Relaxed structures from a DFT study of a regular Ge-Ge bond near the interface of GeO2 on Ge(001)

They can include metastable forms and reference structures, such as a clean host or a free molecule. Learned potentials proposed many of the starting structures, and made any amorphous part.

A reaction's end (Ge124H9NO63), relaxed in r2SCAN:
197
Lattice="11.3532 0 0 0 11.3532 0 0.4811 -0.3806 28.5721" pbc="T T T"
H 4.349 9.264 0.036
O 5.001 4.853 0.091
O 5.8 0.575 0.575
O 3.16 2.845 0.8
O 8.577 8.246 0.772
H 11.136 5.453 1.002
Ge 7.22 1.38 1.298
Ge 2.032 7.444 1.286
Ge 9.763 9.483 1.304
Ge 1.964 1.669 1.414
Ge 4.28 4.044 1.492
Ge 10.177 4.38 1.512
Ge 3.86 9.175 1.463
Ge 7.449 7.126 1.636
Ge 0.194 8.409 2.644
Ge 8.606 11.203 2.636
Ge 0.178 2.77 2.73
Ge 2.947 5.646 2.736
Ge 3.05 11.194 2.67
Ge 5.917 2.804 2.806
Ge 5.731 8.37 2.832
Ge 8.737 5.614 3.005
Ge 4.483 1.272 4.125
Ge 10.072 1.286 4.065
Ge 1.522 9.902 4.12
Ge 7.178 9.875 4.146
Ge 1.545 4.214 4.172
Ge 10.209 7.064 4.246
Ge 7.255 4.188 4.293
Ge 4.396 6.926 4.258
Ge 3.016 2.741 5.502
Ge 8.666 8.475 5.542
Ge 0.116 -0.073 5.561
Ge 8.706 2.711 5.574
Ge 2.957 8.446 5.551
Ge 5.845 11.274 5.628
Ge 0.193 5.602 5.66
Ge 5.812 5.565 5.689
Ge 1.57 1.355 6.946
Ge 7.278 1.331 7.022
Ge 4.387 4.121 7.031
Ge 10.094 4.162 7.007
Ge 1.595 7.033 7.038
Ge 7.267 7.043 6.992
Ge 4.394 9.844 6.991
Ge 10.054 9.877 6.997
Ge 2.979 -0.067 8.376
Ge 5.84 2.734 8.422
Ge 0.175 2.757 8.409
Ge 3 5.59 8.436
Ge 8.66 5.597 8.398
Ge 5.837 8.443 8.412
Ge 11.472 8.442 8.395
Ge 8.674 -0.072 8.453
Ge 4.409 1.324 9.823
Ge 10.105 1.357 9.846
Ge 1.572 4.174 9.849
Ge 7.245 4.182 9.818
Ge 4.435 7.01 9.835
Ge 10.062 7.021 9.825
Ge 1.549 9.866 9.776
Ge 7.243 9.86 9.856
Ge 11.526 -0.084 11.228
Ge 3.023 2.759 11.249
Ge 8.677 2.795 11.239
Ge 11.483 5.607 11.225
Ge 2.971 8.456 11.175
Ge 5.813 -0.079 11.258
Ge 5.827 5.569 11.254
Ge 8.649 8.429 11.275
Ge 1.596 1.329 12.64
Ge 7.238 1.38 12.636
Ge 1.583 7.025 12.591
Ge 4.334 9.87 12.636
Ge 4.418 4.172 12.713
Ge 10.07 4.226 12.677
Ge 7.2 6.996 12.681
Ge 10.108 9.868 12.652
Ge 8.706 -0.003 14.006
Ge 11.54 2.767 13.992
Ge 5.632 8.348 14.021
Ge 0.24 8.454 14.037
Ge 3 -0.051 14.133
Ge 5.856 2.761 14.14
Ge 2.946 5.62 14.056
Ge 8.646 5.638 14.127
Ge 7.094 9.846 15.188
Ge 10.325 1.266 15.445
Ge 1.57 4.166 15.45
Ge 10.197 7.046 15.453
Ge 4.443 1.32 15.591
Ge 7.286 4.169 15.584
Ge 4.25 6.999 15.612
Ge 1.663 9.793 15.572
Ge 8.715 8.662 16.521
Ge 9.043 2.903 16.747
Ge 5.889 -0.211 16.831
H 8.791 -0.208 16.765
Ge 11.318 5.358 16.846
Ge 3.251 3.061 16.891
Ge 5.627 5.445 16.886
Ge 11.287 10.721 16.995
N 9.354 10.388 17.143
O 10.023 4.254 17.332
Ge 2.935 8.388 17.283
O 4.463 4.229 17.469
H 6.856 0.631 17.672
H 11.369 9.273 17.759
H 0.575 5.807 18.153
O 8.354 8.097 18.158
H 9.197 10.407 18.158
O 8.561 2.137 18.297
O 6.169 6.415 18.265
O 2.469 2.517 18.381
Ge 4.682 9.698 18.396
O 11.455 0.375 18.455
O 2.095 7.502 18.655
O 3.906 11.043 19.248
O 6.794 3.888 19.533
O 5.572 8.791 19.647
O 10.737 7.385 19.712
Ge 9.232 8.265 19.674
Ge 8.294 2.985 19.801
Ge 6.375 7.236 19.802
Ge 11.199 10.835 19.935
Ge 1.035 7.975 19.98
O 9.623 9.977 19.97
Ge 2.61 2.95 20.069
O 9.668 3.97 20.212
O 1.137 9.702 20.198
O 3.899 4.11 20.271
O 1.157 3.766 20.562
O 7.942 7.54 20.6
Ge 5.556 4.388 20.697
Ge 3.95 0.198 20.908
O 11.338 0.781 21.045
O 2.813 1.509 21.035
O 5.689 6.109 20.984
O 8.05 1.844 21.104
O 5.583 0.688 21.291
Ge 10.969 3.867 21.373
O 1.462 7.361 21.561
O 3.51 10.197 21.902
Ge 6.591 1.872 22.074
O 5.928 3.493 22.16
O 10.89 5.385 22.19
O 5.69 8.383 22.573
Ge 11.164 1.098 22.741
O 10.653 2.76 22.686
Ge 0.49 6.66 22.852
Ge 4.428 9.464 23.185
O 9.984 -0.018 23.315
O 3.387 2.786 23.55
O 10.506 7.559 23.62
O 1.241 0.944 23.737
O 7.01 1.468 23.704
O 7.742 6.42 23.708
Ge 6.141 7.153 23.769
H 3.914 3.503 23.924
O 4.702 6.114 23.988
O 1.714 6.204 24.026
O 3.235 8.592 24.114
O 5.021 10.805 24.143
Ge 6.554 0.079 24.647
Ge 2.108 2.208 24.584
Ge 9.278 6.737 24.605
Ge 3.225 6.913 24.598
O 7.903 10.314 24.693
O 1.026 3.536 24.895
Ge 9.497 -0.313 24.974
O 10.076 5.267 25.134
O 6.04 8.229 25.164
O 10.501 9.756 25.567
H 9.475 0.922 25.849
O 2.854 1.496 25.995
Ge 11.277 4.316 25.983
O 8.758 7.645 26.026
O 6.395 0.691 26.281
O 3.147 6.732 26.34
Ge 7.111 8.029 26.516
O 1.724 10.172 26.478
O 10.401 3.016 26.785
O 0.475 7.715 26.932
Ge 11.551 9.432 26.896
Ge 2.668 0.149 27.071
O 0.909 5.093 27.215
O 6.407 6.621 27.266
Ge 1.767 6.624 27.443
O 6.917 9.467 27.498
O 4.2 10.77 27.493
O 8.114 4.351 27.632
Ge 5.94 10.945 27.552
Ge 9.362 3.238 28.193
Ge 6.954 5.422 28.42
O 10.827 9.929 28.415
O 1.771 0.678 28.478
O 8.616 1.66 28.499

A reaction's end (Ge124H9NO63), relaxed in r2SCAN:
197
Lattice="11.3532 0 0 0 11.3532 0 0.4811 -0.3806 28.5721" pbc="T T T"
H 4.364 9.253 0.041
O 5.014 4.825 0.086
O 5.804 0.531 0.627
O 3.178 2.815 0.802
O 8.587 8.219 0.766
H 11.155 5.412 0.997
Ge 7.232 1.362 1.316
Ge 2.039 7.425 1.271
Ge 9.772 9.463 1.287
Ge 1.979 1.646 1.425
Ge 4.294 4.02 1.493
Ge 10.194 4.344 1.514
Ge 3.874 9.154 1.468
Ge 7.462 7.103 1.642
Ge 0.205 8.39 2.636
Ge 8.628 11.181 2.637
Ge 0.195 2.742 2.745
Ge 2.958 5.624 2.73
Ge 3.065 11.169 2.68
Ge 5.93 2.787 2.817
Ge 5.748 8.347 2.841
Ge 8.755 5.586 3.006
Ge 4.503 1.248 4.134
Ge 10.091 1.252 4.078
Ge 1.538 9.871 4.128
Ge 1.568 4.19 4.179
Ge 10.23 7.037 4.245
Ge 7.205 9.851 4.151
Ge 7.277 4.162 4.303
Ge 4.413 6.897 4.26
Ge 3.039 2.715 5.514
Ge 8.694 8.448 5.549
Ge 8.726 2.68 5.586
Ge 2.978 8.414 5.56
Ge 0.134 11.245 5.576
Ge 5.869 11.248 5.634
Ge 5.832 5.537 5.698
Ge 0.217 5.577 5.666
Ge 1.591 1.324 6.951
Ge 7.3 1.298 7.037
Ge 4.414 4.091 7.048
Ge 10.123 4.13 7.014
Ge 7.294 7.017 6.994
Ge 4.42 9.815 6.995
Ge 10.085 9.834 7.025
Ge 1.625 6.997 7.053
Ge 3.002 -0.098 8.379
Ge 0.204 2.725 8.42
Ge 5.866 2.7 8.444
Ge 8.695 5.575 8.396
Ge 0.165 8.401 8.429
Ge 5.861 8.411 8.417
Ge 8.692 -0.112 8.469
Ge 3.027 5.555 8.46
Ge 4.414 1.292 9.837
Ge 10.141 1.31 9.849
Ge 7.284 4.166 9.814
Ge 1.611 9.826 9.808
Ge 1.6 4.134 9.875
Ge 4.468 6.982 9.852
Ge 10.102 6.972 9.85
Ge 7.259 9.817 9.876
Ge 0.212 -0.132 11.237
Ge 8.725 2.778 11.217
Ge 3.04 8.428 11.235
Ge 5.793 -0.133 11.264
Ge 3.04 2.721 11.292
Ge 5.869 5.545 11.26
Ge 11.527 5.56 11.271
Ge 8.688 8.388 11.282
Ge 7.228 1.376 12.541
Ge 1.629 6.998 12.632
Ge 1.63 1.251 12.678
Ge 10.126 4.146 12.716
Ge 4.448 4.17 12.722
Ge 7.255 6.955 12.691
Ge 10.165 9.805 12.661
Ge 4.4 9.82 12.751
Ge 8.669 -0.03 13.863
Ge 5.882 2.718 14.096
Ge 11.588 2.675 14.062
Ge 3.029 5.636 14.109
Ge 8.689 5.575 14.124
Ge 5.795 8.329 14.118
Ge 0.272 8.386 14.109
Ge 2.955 -0.146 14.226
Ge 7.343 9.829 15.237
Ge 10.092 1.246 15.38
Ge 4.467 1.29 15.543
Ge 1.644 4.129 15.454
Ge 7.289 4.133 15.546
Ge 10.195 6.944 15.505
Ge 4.297 7.09 15.685
Ge 1.624 9.721 15.747
Ge 9.202 8.927 16.514
Ge 6.053 -0.133 16.701
Ge 10.934 10.733 16.682
Ge 8.997 2.892 16.818
Ge 5.677 5.44 16.843
Ge 3.346 3.053 16.887
Ge 11.381 5.276 16.855
H 7.017 0.817 17.422
O 10.161 4.092 17.377
Ge 3.165 8.609 17.431
O 4.507 4.256 17.514
H 0.671 5.718 18.15
O 6.619 6.202 18.17
O 8.498 8.767 18.165
O 10.741 0.078 18.33
O 8.508 2.16 18.381
O 2.571 2.443 18.367
O 2.225 7.535 18.621
Ge 5.151 9.961 18.596
H 7.67 10.358 19.166
O 4.039 -0.242 19.368
O 10.812 7.456 19.361
O 5.356 8.419 19.493
O 6.594 3.721 19.586
Ge 6.432 7.068 19.675
Ge 9.3 8.289 19.651
N 6.839 10.613 19.696
Ge 1.08 8.043 19.836
O 1.138 9.793 19.766
H 6.881 0.255 19.889
Ge 8.181 3.003 19.864
Ge 11.051 10.773 19.905
Ge 2.531 2.96 20.028
O 0.997 3.734 20.309
O 9.474 4.082 20.292
O 3.763 4.147 20.392
O 7.999 7.434 20.425
O 9.717 9.775 20.505
H 6.888 10.141 20.596
Ge 5.443 4.363 20.757
O 11.346 0.771 20.932
O 5.697 6.074 20.925
Ge 3.873 0.283 21.012
O 2.692 1.554 21.056
O 7.938 1.844 21.169
Ge 10.914 3.932 21.28
O 5.46 0.801 21.544
O 1.333 7.626 21.517
O 10.944 5.475 22.041
O 3.444 10.268 21.992
Ge 6.537 1.982 22.232
O 5.885 3.6 22.276
Ge 11.179 1.124 22.634
O 10.687 2.796 22.581
O 5.685 8.487 22.585
Ge 0.477 6.755 22.783
O 9.979 0.048 23.248
Ge 4.407 9.533 23.246
O 3.382 2.79 23.566
O 10.489 7.579 23.604
O 1.233 0.966 23.666
O 7.737 6.481 23.668
O 7 1.569 23.84
Ge 6.14 7.22 23.753
O 1.737 6.244 23.89
O 4.704 6.174 23.928
H 3.899 3.506 23.955
O 3.234 8.633 24.168
O 5.022 10.85 24.222
Ge 2.077 2.209 24.568
Ge 9.27 6.752 24.589
Ge 3.215 6.931 24.561
Ge 6.562 0.123 24.718
O 7.919 10.371 24.66
Ge 9.525 -0.265 24.917
O 0.999 3.543 24.868
O 10.056 5.258 25.069
O 6.049 8.252 25.178
O 10.519 9.793 25.511
H 9.519 0.967 25.795
O 2.805 1.488 25.983
Ge 11.239 4.312 25.959
O 8.764 7.652 26.019
O 3.118 6.662 26.287
O 6.427 0.692 26.363
Ge 7.117 8.018 26.529
O 1.728 10.164 26.478
O 10.377 3.006 26.761
O 0.478 7.713 26.85
Ge 11.543 9.43 26.856
Ge 2.66 0.146 27.076
O 0.857 5.098 27.194
O 6.419 6.597 27.256
Ge 1.746 6.616 27.412
O 6.926 9.451 27.513
O 4.198 10.775 27.497
O 8.131 4.345 27.636
Ge 5.939 10.923 27.6
Ge 9.364 3.214 28.195
Ge 6.961 5.404 28.425
O 10.81 9.896 28.379
O 1.77 0.67 28.487
O 8.604 1.642 28.498

A reaction's end (Ge124H9NO63), relaxed in r2SCAN:
197
Lattice="11.3532 0 0 0 11.3532 0 0.4811 -0.3806 28.5721" pbc="T T T"
H 4.36 9.296 0.034
O 4.976 4.893 0.07
O 5.8 0.579 0.543
O 8.568 8.247 0.74
O 3.152 2.854 0.785
H 11.135 5.457 0.972
Ge 9.756 9.5 1.236
Ge 7.203 1.381 1.302
Ge 2.024 7.461 1.266
Ge 1.972 1.674 1.427
Ge 4.269 4.062 1.47
Ge 10.179 4.395 1.515
Ge 3.86 9.194 1.457
Ge 7.44 7.138 1.619
Ge 0.184 8.436 2.612
Ge 8.607 11.203 2.616
Ge 0.178 2.78 2.73
Ge 2.937 5.659 2.724
Ge 3.056 11.206 2.686
Ge 5.904 2.82 2.794
Ge 5.728 8.379 2.829
Ge 8.731 5.63 2.996
Ge 4.488 1.286 4.13
Ge 10.069 1.289 4.059
Ge 1.515 9.909 4.12
Ge 7.186 9.878 4.14
Ge 1.546 4.223 4.169
Ge 10.206 7.083 4.225
Ge 7.252 4.197 4.285
Ge 4.391 6.932 4.252
Ge 3.015 2.748 5.505
Ge 8.67 8.477 5.541
Ge 0.111 -0.065 5.569
Ge 5.851 -0.073 5.624
Ge 8.7 2.716 5.571
Ge 0.186 5.616 5.644
Ge 2.951 8.449 5.552
Ge 5.807 5.571 5.689
Ge 7.277 1.333 7.024
Ge 1.575 1.364 6.955
Ge 4.385 4.123 7.035
Ge 10.094 4.173 7
Ge 1.587 7.031 7.037
Ge 7.264 7.051 6.993
Ge 4.394 9.853 6.988
Ge 10.055 9.87 7.006
Ge 2.987 -0.061 8.39
Ge 5.836 2.731 8.429
Ge 0.174 2.769 8.411
Ge 2.985 5.584 8.437
Ge 8.663 5.607 8.396
Ge 5.828 8.45 8.416
Ge 11.489 8.447 8.412
Ge 8.657 -0.09 8.452
Ge 10.116 1.324 9.814
Ge 7.25 4.183 9.807
Ge 4.414 7.011 9.823
Ge 10.057 7.036 9.834
Ge 1.578 9.863 9.805
Ge 4.412 1.328 9.854
Ge 1.567 4.178 9.879
Ge 7.213 9.868 9.885
Ge 11.529 -0.094 11.234
Ge 8.686 2.751 11.181
Ge 5.807 5.569 11.219
Ge 11.485 5.64 11.247
Ge 3.009 8.465 11.223
Ge 5.786 -0.08 11.329
Ge 3.007 2.739 11.288
Ge 8.643 8.447 11.285
Ge 7.275 1.388 12.649
Ge 10.076 4.16 12.602
Ge 7.163 7.002 12.634
Ge 1.576 7.08 12.632
Ge 1.612 1.256 12.69
Ge 4.425 4.179 12.706
Ge 10.118 9.875 12.677
Ge 4.338 9.856 12.769
Ge 0.245 2.791 13.966
Ge 8.575 5.535 13.952
Ge 2.967 5.657 14.034
Ge 8.708 -0.021 14.053
Ge 5.856 2.742 14.128
Ge 5.773 8.403 14.119
Ge 11.52 8.443 14.115
Ge 2.878 -0.166 14.303
Ge 10.031 6.894 15.272
Ge 10.17 1.501 15.424
Ge 1.623 4.175 15.416
Ge 7.354 9.772 15.387
Ge 4.48 1.246 15.546
Ge 7.206 4.258 15.546
Ge 4.216 7.091 15.578
Ge 1.368 9.793 15.912
Ge 11.3 5.388 16.675
Ge 9.201 8.699 16.695
Ge 3.328 3.028 16.782
Ge 8.945 3.093 16.787
Ge 5.552 5.527 16.85
Ge 5.931 11.103 16.846
H 8.7 0.009 17.166
Ge 11.156 0.044 17.163
H 10.763 8.745 17.155
Ge 2.885 8.35 17.349
O 4.476 4.227 17.425
O 10.128 4.25 17.386
N 9.396 10.672 17.437
H 6.758 0.65 17.777
H 0.582 6.024 17.88
O 2.558 2.374 18.237
O 6.095 6.505 18.219
O 8.43 8.059 18.159
O 8.529 2.269 18.322
Ge 4.641 9.725 18.41
H 9.252 10.534 18.443
O 2.2 7.228 18.64
O 11.407 0.455 18.917
O 3.864 11.088 19.234
O 6.755 4.027 19.52
O 10.724 7.121 19.746
Ge 9.24 8.063 19.704
O 5.589 8.862 19.655
O 1.13 9.426 19.665
Ge 8.235 3.113 19.828
Ge 6.303 7.266 19.781
Ge 2.561 2.958 19.879
Ge 1.048 7.698 19.89
O 1.114 3.927 20.061
O 9.668 9.739 20.084
O 3.851 4.079 20.192
Ge 11.25 10.561 20.154
O 9.561 4.161 20.278
O 7.888 7.397 20.585
Ge 5.47 4.465 20.657
Ge 3.851 0.285 20.882
O 2.635 1.554 20.94
O 5.495 6.188 20.923
O 7.95 1.953 21.101
Ge 11.064 3.809 21.097
O 5.448 0.87 21.264
O 1.444 7.238 21.53
O 10.972 2.188 21.678
O 11.499 10.881 21.823
O 3.478 10.255 21.87
Ge 6.49 2.006 22.074
O 5.873 3.642 22.147
O 11.212 4.94 22.399
O 5.678 8.415 22.544
Ge 11.383 0.955 22.82
Ge 0.524 6.483 22.83
Ge 4.419 9.515 23.137
O 10.466 7.369 23.451
O 1.558 0.998 23.651
O 6.882 1.608 23.705
O 3.489 2.964 23.699
O 7.708 6.407 23.693
Ge 6.135 7.199 23.752
O 10.075 0.893 23.946
O 4.705 6.163 24.003
H 4.006 3.671 24.102
O 1.731 6.221 24.074
O 3.236 8.638 24.078
O 5.054 10.838 24.086
O 8.003 10.47 24.524
Ge 6.58 0.14 24.584
Ge 2.191 2.284 24.638
Ge 9.259 6.696 24.563
Ge 3.233 6.972 24.601
O 0.883 3.432 24.811
O 6.093 8.298 25.132
Ge 9.493 -0.173 25.204
O 10.019 5.242 25.174
O 10.608 9.845 25.41
O 8.803 7.711 25.937
Ge 11.26 4.291 25.968
O 2.839 1.583 26.102
O 6.433 0.688 26.244
O 3.175 6.809 26.345
H 9.236 0.597 26.474
Ge 7.157 8.047 26.481
O 1.758 10.175 26.468
O 10.412 3.013 26.823
O 0.474 7.715 26.843
Ge 11.562 9.436 26.805
Ge 2.686 0.154 27.082
O 0.971 5.081 27.127
O 6.464 6.618 27.196
Ge 1.766 6.642 27.405
O 4.232 10.764 27.429
O 6.977 9.486 27.463
Ge 5.969 10.948 27.513
O 8.099 4.339 27.64
Ge 9.358 3.246 28.213
O 10.768 9.908 28.303
Ge 6.948 5.436 28.4
O 1.793 0.608 28.517
O 8.62 1.667 28.522

A reaction's end (Ge124H9NO63), relaxed in HSE06:
197
Lattice="11.3532 0 0 0 11.3532 0 0.4811 -0.3806 28.5721" pbc="T T T"
O 5.005 4.85 0.124
H 4.334 9.282 0.055
O 5.814 0.52 0.616
O 3.169 2.824 0.838
O 8.585 8.236 0.798
H 11.164 5.419 1.01
Ge 7.22 1.353 1.329
Ge 2.032 7.423 1.285
Ge 9.772 9.472 1.311
Ge 1.973 1.654 1.443
Ge 4.285 4.028 1.513
Ge 10.193 4.355 1.524
Ge 3.86 9.162 1.489
Ge 7.459 7.113 1.648
Ge 2.949 5.63 2.748
Ge 0.199 8.389 2.651
Ge 3.051 11.175 2.7
Ge 8.62 11.185 2.655
Ge 0.186 2.747 2.756
Ge 5.92 2.783 2.826
Ge 5.741 8.351 2.85
Ge 8.747 5.591 3.013
Ge 4.493 1.25 4.147
Ge 10.084 1.257 4.088
Ge 1.528 9.871 4.14
Ge 1.558 4.193 4.189
Ge 7.195 9.853 4.162
Ge 7.269 4.162 4.306
Ge 4.406 6.903 4.27
Ge 10.223 7.039 4.255
Ge 3.03 2.719 5.52
Ge 8.719 2.684 5.591
Ge 2.97 8.419 5.567
Ge 8.686 8.451 5.555
Ge 0.123 11.247 5.584
Ge 5.861 11.251 5.643
Ge 5.825 5.538 5.701
Ge 0.208 5.58 5.674
Ge 1.583 1.327 6.954
Ge 7.293 1.302 7.04
Ge 10.114 4.133 7.019
Ge 7.286 7.018 6.995
Ge 4.412 9.818 7.001
Ge 10.075 9.837 7.03
Ge 4.406 4.093 7.051
Ge 1.617 7 7.057
Ge 2.993 -0.094 8.381
Ge 0.196 2.727 8.421
Ge 5.858 2.703 8.445
Ge 8.687 5.58 8.398
Ge 0.156 8.404 8.43
Ge 5.855 8.412 8.417
Ge 8.683 -0.109 8.472
Ge 3.019 5.558 8.46
Ge 4.406 1.295 9.836
Ge 10.133 1.313 9.849
Ge 7.275 4.17 9.813
Ge 4.461 6.985 9.849
Ge 1.602 9.829 9.806
Ge 1.593 4.135 9.873
Ge 10.094 6.976 9.85
Ge 7.251 9.819 9.874
Ge 0.203 -0.13 11.234
Ge 8.718 2.782 11.213
Ge 3.034 8.432 11.229
Ge 5.786 -0.132 11.259
Ge 3.032 2.723 11.289
Ge 5.859 5.548 11.255
Ge 11.519 5.563 11.266
Ge 8.681 8.393 11.281
Ge 7.221 1.378 12.533
Ge 1.622 7.001 12.621
Ge 1.623 1.251 12.673
Ge 10.119 4.149 12.708
Ge 4.439 4.172 12.715
Ge 7.246 6.96 12.683
Ge 4.392 9.823 12.745
Ge 10.158 9.809 12.659
Ge 8.66 -0.025 13.858
Ge 5.872 2.716 14.082
Ge 11.581 2.678 14.053
Ge 3.02 5.64 14.099
Ge 8.681 5.579 14.109
Ge 5.786 8.331 14.109
Ge 0.269 8.39 14.097
Ge 2.947 -0.147 14.217
Ge 7.331 9.836 15.23
Ge 10.083 1.254 15.371
Ge 1.635 4.131 15.443
Ge 4.456 1.292 15.53
Ge 7.279 4.135 15.524
Ge 10.188 6.951 15.481
Ge 4.288 7.093 15.671
Ge 1.617 9.719 15.734
Ge 9.201 8.936 16.49
Ge 6.039 -0.13 16.698
Ge 10.933 10.741 16.666
Ge 8.983 2.902 16.802
Ge 11.366 5.282 16.833
Ge 5.668 5.438 16.819
Ge 3.336 3.051 16.87
O 10.137 4.111 17.34
H 7.001 0.82 17.423
Ge 3.154 8.602 17.42
O 4.506 4.248 17.472
H 0.658 5.726 18.126
O 6.605 6.194 18.144
O 8.516 8.768 18.142
O 10.767 0.062 18.322
O 8.494 2.178 18.361
O 2.579 2.445 18.355
O 2.211 7.519 18.594
Ge 5.134 9.959 18.585
H 7.649 10.329 19.153
O 10.803 7.439 19.352
O 5.362 8.406 19.441
O 4.033 11.088 19.386
O 6.61 3.74 19.588
Ge 6.43 7.06 19.644
Ge 9.3 8.282 19.625
O 1.132 9.753 19.745
N 6.825 10.59 19.687
Ge 1.072 8.011 19.815
H 6.881 0.226 19.896
Ge 8.183 3.005 19.851
Ge 11.067 10.752 19.892
Ge 2.542 2.96 20.012
O 1.006 3.714 20.306
O 9.491 4.055 20.284
O 3.774 4.142 20.359
O 7.993 7.431 20.385
O 9.725 9.762 20.472
H 6.87 10.103 20.578
Ge 5.443 4.368 20.741
O 11.402 0.716 20.94
O 5.693 6.076 20.893
Ge 3.884 0.281 21.018
O 2.733 1.571 21.05
O 7.927 1.851 21.15
Ge 10.925 3.908 21.271
O 5.468 0.803 21.538
O 1.309 7.595 21.494
O 3.459 10.283 22.016
O 10.968 5.43 22.061
Ge 6.537 1.988 22.219
O 5.88 3.598 22.251
O 10.694 2.752 22.547
Ge 11.222 1.099 22.628
O 5.672 8.476 22.592
Ge 0.471 6.739 22.774
O 10.051 0.008 23.259
Ge 4.417 9.535 23.26
O 3.385 2.847 23.612
O 10.476 7.545 23.594
O 1.273 0.996 23.66
O 7.723 6.471 23.663
Ge 6.13 7.209 23.747
O 6.992 1.585 23.829
O 4.693 6.176 23.936
O 1.738 6.267 23.88
H 3.901 3.553 24.01
O 3.254 8.634 24.186
O 5.055 10.844 24.22
Ge 2.082 2.236 24.586
Ge 9.253 6.736 24.581
Ge 3.211 6.934 24.566
O 7.935 10.408 24.647
Ge 6.578 0.145 24.715
Ge 9.549 -0.266 24.914
O 0.97 3.536 24.889
O 10.036 5.255 25.091
O 6.051 8.235 25.167
O 10.49 9.788 25.57
H 9.555 0.987 25.764
O 2.793 1.517 26.004
Ge 11.22 4.314 25.974
O 8.74 7.638 25.999
O 3.099 6.653 26.285
O 6.434 0.689 26.362
Ge 7.105 8.01 26.521
O 1.702 10.219 26.474
O 10.361 3.018 26.785
O 0.508 7.745 26.899
Ge 11.549 9.451 26.887
Ge 2.66 0.17 27.085
O 0.834 5.117 27.195
O 6.422 6.597 27.262
Ge 1.748 6.612 27.425
O 6.896 9.445 27.49
O 4.197 10.795 27.482
Ge 5.935 10.924 27.593
O 8.11 4.33 27.677
Ge 9.355 3.214 28.217
Ge 6.951 5.411 28.435
O 10.838 9.902 28.419
O 1.786 0.678 28.503
O 8.616 1.645 28.542
